Relaxed surfaces of GePZr2S2 (P-4m2)

Miller indices refer to the conventional cell with roughly a = 3.6 Å, c = 8.0 Å. A slab's termination, or an adsorbate's site, needn't be the most stable one. Unless it was free, the lattice is the bulk crystal's, which may come from another functional.

A (001) slab (1 Ge, 1 P, 2 S and 2 Zr atoms), relaxed in r2SCAN:
6
Lattice="3.6265 0 0 0 3.6265 0 0 0 20.9943" pbc="T T F"
S 0 1.813 7.419
Zr 1.813 0 8.409
Ge 0 0 10.497
P 1.813 1.813 10.497
Zr 0 1.813 12.585
S 1.813 0 13.575

A (001) slab with H added as an adsorbate (2 Ge, 1 H, 2 P, 4 S and 4 Zr atoms), relaxed in r2SCAN with the first 8 atoms held:
13
Lattice="3.6265 3.6265 0 -3.6265 3.6265 0 0 0 20.9943" pbc="T T F"
S 0 1.813 6.169
S 0 5.44 6.169
Zr -1.813 3.627 7.159
Zr 1.813 3.627 7.159
Ge 0 0 9.247
P -1.813 1.813 9.247
P 1.813 1.813 9.247
Ge 0 3.627 9.247
Zr 0 5.44 11.412
Zr 0 1.813 11.453
S -1.813 3.627 12.328
S 1.813 3.627 12.328
H 0 1.813 13.283

A (001) slab with H added as an adsorbate (2 Ge, 1 H, 2 P, 4 S and 4 Zr atoms), relaxed in r2SCAN with the first 8 atoms held:
13
Lattice="3.6265 3.6265 0 -3.6265 3.6265 0 0 0 20.9943" pbc="T T F"
S 0 1.813 6.169
S 0 5.44 6.169
Zr -1.813 3.627 7.159
Zr 1.813 3.627 7.159
Ge 0 0 9.247
P -1.813 1.813 9.247
P 1.813 1.813 9.247
Ge 0 3.627 9.247
Zr -0.009 1.812 11.288
Zr -0.009 5.438 11.288
S -1.823 3.625 12.432
S 1.805 3.624 12.37
H -1.825 3.624 13.793

A (001) slab with CO added as an adsorbate (1 C, 2 Ge, 1 O, 2 P, 4 S and 4 Zr atoms), relaxed in r2SCAN with the first 8 atoms held:
14
Lattice="3.6265 3.6265 0 -3.6265 3.6265 0 0 0 20.9943" pbc="T T F"
S 0 1.813 6.169
S 0 5.44 6.169
Zr -1.813 3.627 7.159
Zr 1.813 3.627 7.159
Ge 0 0 9.247
P -1.813 1.813 9.247
P 1.813 1.813 9.247
Ge 0 3.627 9.247
Zr 0.001 1.813 11.327
Zr 0.001 5.44 11.375
S -1.812 3.626 12.316
S 1.814 3.627 12.316
C -0.001 5.441 13.794
O -0.002 5.444 14.922
